Crystal record: Sn5OTe4 (R-3m)

This crystal was derived from Sn5STe4 (R3m; itself a constructed crystal) by replacing S by O.

We optimised the atoms and lattice with plane-wave PBEsol in VASP, keeping the symmetry. For comparison we relaxed it with the machine-learned potential MACE-MPA-0.

Computing times, on virtual CPUs of a shared Intel Xeon server
Method | k-points | One run
PBEsol (VASP) | 8×8×8 | 4.1 min on 8 CPUs
r2SCAN (VASP) | 8×8×8 | 6 min on 6 CPUs
HSE06 (VASP) | 4×4×4 | 43 min on 16 CPUs
MACE-MPA-0 | n/a | under 1 s on 1 CPU
One run is the wall time to compute the 10-atom cell from scratch, at fixed geometry with those k-points, plus any analysis of its bands, orbitals and charges, which differs between methods.

A machine-learned potential finds that this structure, once disturbed, distorts and gains at least 105 meV per atom. The density of states is a broadened average over interpolated bands, and can be 20% or more from the value at the Fermi level itself.

The crystal is trigonal, R-3m (No. 166, hexagonal axes), with a = 4.262 Å, c = 52.051 Å. Its sites are O 3b (0, 0, 1/2); Sn 6c (0, 0, 0.1870), 3a (0, 0, 0), 6c (0, 0, 0.4063); Te 6c (0, 0, 0.1093), 6c (0, 0, 0.2969).

At 0 K, MACE-MPA-0 finds it unstable against strain.

Method | Formation energy (eV/atom) | Volume per atom (Å³) | Density of states at E_F (states/eV per atom)
PBEsol | −0.344 | 27.30 | 0.17
MACE-MPA-0 | −0.358 | 28.82 | n/a

It has no band gap in PBEsol.